Relaxed point defects in TaSr2Au3O6 (P6322)

Each is one defect in a periodic cell, named by the atoms that it adds and removes. Nearby atoms may have rearranged, and its site needn't be the most stable one. Unless it was free, the lattice is the bulk crystal's, which may come from another functional.

Au in place of one Sr atom (Au19O36Sr11Ta6, charge -1), relaxed in r2SCAN:
72
Lattice="9.3363 5.3903 0 0 10.7806 0 0 0 12.137" pbc="T T T"
Au 5.443 5.371 0.011
Au 5.086 8.693 0.045
Au 8.555 5.518 1.839
O 8.57 7.602 1.936
O 2.524 10.296 1.906
O 1.68 3.575 1.961
O 5.404 5.011 1.992
O 2.255 7.505 1.982
O 4.953 8.762 2.047
O 8.574 10.584 1.99
O 5.222 12.878 1.99
O 7.858 14.349 1.977
Sr 6.221 10.757 2.766
Sr 3.119 5.381 2.867
Ta 6.059 3.535 3.136
Ta 0.052 3.704 3.098
Sr 0.021 7.389 3.135
Ta 3.182 8.918 3.082
Sr 2.893 12.411 3.063
Sr 6.361 7.101 3.263
O 6.993 12.796 4.034
O 4.32 3.487 4.053
O 0.918 5.197 4.06
O 4.037 7.346 4.068
O 7.629 9.111 4.051
O 4.091 10.402 4.084
O 0.821 2.363 4.22
O 1.644 8.903 4.229
O 6.767 4.855 4.311
Au 4.056 3.44 6.05
Au 0.973 5.496 6.047
Au 7.244 8.955 6.023
Au 7.31 12.607 6.019
Au 1.105 1.945 6.133
Au 4.229 7.216 6.059
Au 1.137 8.855 6.143
Au 4.094 10.795 6.054
Au 7.039 5.353 6.202
O 0.975 5.813 8.036
O 6.893 8.77 8.004
O 4.072 11.19 8.037
O 7.618 12.436 8.009
O 1.362 1.617 8.095
O 3.813 3.361 8.05
O 7.225 5.799 8.142
O 4.499 7.078 8.06
O 0.687 8.802 8.105
Sr 6.197 3.609 8.849
Sr 9.322 9.008 8.779
Sr 3.083 9.009 8.863
Ta 3.09 1.801 9.069
Ta 6.198 7.237 9.08
Ta 9.314 12.591 9.057
Sr 3.097 5.412 9.401
Sr 6.208 10.802 9.404
Sr 9.298 5.416 9.518
O 2.14 3.228 10.12
O 1.663 7.316 10.14
O 7.912 7.434 10.097
O 2.358 11.069 10.14
O 8.58 11.065 10.122
O 4.779 12.713 10.134
O 8.317 13.955 10.126
O 5.462 5.706 10.16
O 5.26 8.618 10.164
Au 1.905 3.392 12.111
Au 1.965 7.421 12.133
Au 8.229 7.681 12.063
Au 2.43 10.685 12.105
Au 8.587 10.828 12.131
Au 5.013 12.813 12.135
Au 8.032 14.039 12.111
